Relaxed crystal structures

Ca3Ga3As4 (P-3m1), relaxed in r2SCAN:
{"group": "P-3m1", "cell": {"a": 3.963, "c": 17.164}, "sites": [["Ca", "1a", 0, 0, 0], ["Ca", "2d", "1/3", "2/3", 0.3092], ["Ga", "1b", 0, 0, 0.5], ["Ga", "2d", "1/3", "2/3", 0.1215], ["As", "2c", 0, 0, 0.1859], ["As", "2d", "1/3", "2/3", 0.5828]]}

Ca3Ga3As4 (P2/m), relaxed in r2SCAN:
{"group": "P2/m", "cell": {"a": 13.622, "b": 4.047, "c": 8.675, "beta": 95.3}, "sites": [["Ca", "1f", 0, 0.5, 0.5], ["Ca", "1g", 0.5, 0, 0.5], ["Ca", "2m", 0.2414, 0, 0.4242], ["Ca", "2m", 0.3966, 0, 0.8472], ["Ga", "2m", 0.974, 0, 0.8634], ["Ga", "2n", 0.2194, 0.5, 0.7896], ["Ga", "2n", 0.2795, 0.5, 0.0834], ["As", "2m", 0.3804, 0, 0.1762], ["As", "2n", 0.1254, 0.5, 0.2272], ["As", "2m", 0.118, 0, 0.7016], ["As", "2n", 0.3603, 0.5, 0.6105]]}

Ca3Ga3As4 (C2/m), relaxed in r2SCAN:
{"group": "C2/m", "cell": {"a": 16.061, "b": 3.984, "c": 14.857, "beta": 96.85}, "sites": [["Ca", "4i", 0.1793, 0, 0.0649], ["Ca", "4i", 0.6721, 0, 0.401], ["Ca", "4i", 0.8592, 0, 0.2426], ["Ga", "4i", 0.972, 0, 0.08], ["Ga", "4i", 0.0747, 0, 0.2226], ["Ga", "4i", 0.0961, 0, 0.5475], ["As", "4i", 0.3688, 0, 0.0879], ["As", "4i", 0.6694, 0, 0.2078], ["As", "4i", 0.0359, 0, 0.3836], ["As", "4i", 0.3178, 0, 0.3947]]}

Ca3Ga3As4 (C2/m), relaxed in r2SCAN:
{"group": "C2/m", "cell": {"a": 16.634, "b": 4.056, "c": 16.89, "beta": 118.13}, "sites": [["Ca", "4i", 0.7926, 0, 0.1157], ["Ca", "4i", 0.3675, 0, 0.3426], ["Ca", "4i", 0.1617, 0, 0.4035], ["Ga", "4i", 0.0769, 0, 0.0103], ["Ga", "4i", 0.6629, 0, 0.2443], ["Ga", "4i", 0.5021, 0, 0.22], ["As", "4i", 0.9647, 0, 0.2886], ["As", "4i", 0.3864, 0, 0.0563], ["As", "4i", 0.1939, 0, 0.1726], ["As", "4i", 0.7866, 0, 0.4059]]}

Ca3Ga3As4 (P2/m), relaxed in r2SCAN:
{"group": "P2/m", "cell": {"a": 27.225, "b": 4.046, "c": 8.693, "beta": 95.32}, "sites": [["Ca", "1f", 0, 0.5, 0.5], ["Ca", "2m", 0.1223, 0, 0.4263], ["Ca", "2n", 0.2425, 0.5, 0.3504], ["Ca", "2n", 0.3199, 0.5, 0.7749], ["Ca", "2n", 0.3716, 0.5, 0.4253], ["Ca", "2n", 0.4249, 0.5, 0.0801], ["Ca", "1h", 0.5, 0.5, 0.5], ["Ga", "2m", 0.9881, 0, 0.8604], ["Ga", "2n", 0.109, 0.5, 0.7896], ["Ga", "2n", 0.1336, 0.5, 0.0652], ["Ga", "2m", 0.2318, 0, 0.7174], ["Ga", "2m", 0.2617, 0, 0.0107], ["Ga", "2m", 0.4829, 0, 0.8399], ["As", "2n", 0.0627, 0.5, 0.2322], ["As", "2m", 0.0592, 0, 0.6942], ["As", "2m", 0.1841, 0, 0.1523], ["As", "2n", 0.1813, 0.5, 0.6298], ["As", "2n", 0.3121, 0.5, 0.1033], ["As", "2m", 0.302, 0, 0.5374], ["As", "2n", 0.4315, 0.5, 0.7529], ["As", "2m", 0.4408, 0, 0.3131]]}

Ca3Ga3As4 (C2/m), relaxed in r2SCAN:
{"group": "C2/m", "cell": {"a": 14.525, "b": 4.074, "c": 19.317, "beta": 116.19}, "sites": [["Ca", "4i", 0.7969, 0, 0.1218], ["Ca", "4i", 0.3202, 0, 0.3206], ["Ca", "4i", 0.1422, 0, 0.4371], ["Ga", "4i", 0.0874, 0, 0.0121], ["Ga", "4i", 0.5658, 0, 0.1611], ["Ga", "4i", 0.5573, 0, 0.2842], ["As", "4i", 0.9565, 0, 0.2956], ["As", "4i", 0.3851, 0, 0.0523], ["As", "4i", 0.1692, 0, 0.1555], ["As", "4i", 0.7416, 0, 0.3928]]}

Ca3Ga3As4 (C2/m), relaxed in r2SCAN:
{"group": "C2/m", "cell": {"a": 20.7, "b": 4.073, "c": 14.41, "beta": 128}, "sites": [["Ca", "4i", 0.7629, 0, 0.1366], ["Ca", "4i", 0.2662, 0, 0.3777], ["Ca", "4i", 0.9982, 0, 0.3797], ["Ga", "4i", 0.0747, 0, 0.0595], ["Ga", "4i", 0.4261, 0, 0.1783], ["Ga", "4i", 0.5839, 0, 0.3002], ["As", "4i", 0.1519, 0, 0.4315], ["As", "4i", 0.6403, 0, 0.1896], ["As", "4i", 0.8646, 0, 0.0488], ["As", "4i", 0.3791, 0, 0.3109]]}

Ca3Ga3As4 (P21/m), relaxed in r2SCAN:
{"group": "P2_1/m", "cell": {"a": 27.225, "b": 4.047, "c": 8.676, "beta": 95.28}, "sites": [["Ca", "2e", 0.0617, 0.25, 0.4638], ["Ca", "2e", 0.1815, 0.75, 0.3861], ["Ca", "2e", 0.2591, 0.75, 0.8102], ["Ca", "2e", 0.3111, 0.75, 0.4634], ["Ca", "2e", 0.3633, 0.75, 0.1169], ["Ca", "2e", 0.4408, 0.75, 0.5406], ["Ga", "2e", 0.0475, 0.75, 0.8251], ["Ga", "2e", 0.0725, 0.75, 0.1011], ["Ga", "2e", 0.1709, 0.25, 0.7537], ["Ga", "2e", 0.2009, 0.25, 0.0466], ["Ga", "2e", 0.4511, 0.25, 0.1715], ["Ga", "2e", 0.4199, 0.25, 0.8822], ["As", "2e", 0.0024, 0.75, 0.2714], ["As", "2e", 0.1232, 0.25, 0.1875], ["As", "2e", 0.1204, 0.75, 0.6672], ["As", "2e", 0.2514, 0.75, 0.1397], ["As", "2e", 0.2408, 0.25, 0.5727], ["As", "2e", 0.3703, 0.75, 0.7863], ["As", "2e", 0.3818, 0.25, 0.3555], ["As", "2e", 0.5016, 0.75, 0.2531]]}

Ca3Ga3As4 (P21/m), relaxed in r2SCAN:
{"group": "P2_1/m", "cell": {"a": 54.422, "b": 4.047, "c": 8.677, "beta": 95.28}, "sites": [["Ca", "2e", 0.0304, 0.25, 0.4622], ["Ca", "2e", 0.0918, 0.75, 0.3898], ["Ca", "2e", 0.1518, 0.25, 0.3132], ["Ca", "2e", 0.1906, 0.25, 0.737], ["Ca", "2e", 0.2166, 0.25, 0.3902], ["Ca", "2e", 0.2426, 0.25, 0.0437], ["Ca", "2e", 0.2815, 0.25, 0.4673], ["Ca", "2e", 0.3406, 0.75, 0.3863], ["Ca", "2e", 0.3794, 0.75, 0.8099], ["Ca", "2e", 0.4055, 0.75, 0.4634], ["Ca", "2e", 0.4317, 0.75, 0.117], ["Ca", "2e", 0.4704, 0.75, 0.5406], ["Ga", "2e", 0.0248, 0.75, 0.8247], ["Ga", "2e", 0.0366, 0.75, 0.1035], ["Ga", "2e", 0.0849, 0.25, 0.7521], ["Ga", "2e", 0.0973, 0.25, 0.0279], ["Ga", "2e", 0.1465, 0.75, 0.68], ["Ga", "2e", 0.1615, 0.75, 0.9733], ["Ga", "2e", 0.2866, 0.75, 0.0982], ["Ga", "2e", 0.271, 0.75, 0.8089], ["Ga", "2e", 0.3355, 0.25, 0.7554], ["Ga", "2e", 0.3512, 0.25, 0.0448], ["Ga", "2e", 0.4755, 0.25, 0.1714], ["Ga", "2e", 0.4599, 0.25, 0.8821], ["As", "2e", 0.0006, 0.75, 0.2667], ["As", "2e", 0.0619, 0.25, 0.1963], ["As", "2e", 0.06, 0.75, 0.6565], ["As", "2e", 0.1226, 0.75, 0.1149], ["As", "2e", 0.1212, 0.25, 0.5931], ["As", "2e", 0.1867, 0.25, 0.0665], ["As", "2e", 0.1815, 0.75, 0.4996], ["As", "2e", 0.2462, 0.25, 0.713], ["As", "2e", 0.252, 0.75, 0.2823], ["As", "2e", 0.3119, 0.25, 0.1799], ["As", "2e", 0.3103, 0.75, 0.6737], ["As", "2e", 0.376, 0.75, 0.1407], ["As", "2e", 0.3701, 0.25, 0.5712], ["As", "2e", 0.4351, 0.75, 0.7861], ["As", "2e", 0.4409, 0.25, 0.3557], ["As", "2e", 0.5008, 0.75, 0.253]]}

Ca3Ga3As4 (P21/m), relaxed in r2SCAN:
{"group": "P2_1/m", "cell": {"a": 8.138, "b": 16.165, "c": 14.688, "beta": 106.05}, "sites": [["Ca", "2e", 0.1449, 0.25, 0.0398], ["Ca", "2e", 0.1599, 0.25, 0.6198], ["Ca", "2e", 0.711, 0.25, 0.6197], ["Ca", "2e", 0.8187, 0.25, 0.3886], ["Ca", "4f", 0.0655, 0.0063, 0.8795], ["Ca", "4f", 0.1836, 0.0047, 0.6258], ["Ca", "4f", 0.308, 0.0026, 0.3718], ["Ca", "4f", 0.4367, 0.5073, 0.1223], ["Ga", "4f", 0.0374, 0.1717, 0.2835], ["Ga", "4f", 0.2219, 0.6727, 0.192], ["Ga", "4f", 0.2794, 0.1725, 0.8083], ["Ga", "4f", 0.3537, 0.6748, 0.957], ["Ga", "4f", 0.3847, 0.1696, 0.517], ["Ga", "4f", 0.4957, 0.1714, 0.2849], ["As", "4f", 0.0194, 0.6216, 0.2876], ["As", "4f", 0.0925, 0.1195, 0.4557], ["As", "4f", 0.1393, 0.6177, 0.0337], ["As", "4f", 0.2234, 0.1132, 0.1966], ["As", "4f", 0.2698, 0.615, 0.7886], ["As", "4f", 0.3558, 0.1169, 0.9668], ["As", "4f", 0.3857, 0.6173, 0.5436], ["As", "4f", 0.4761, 0.1219, 0.7009]]}
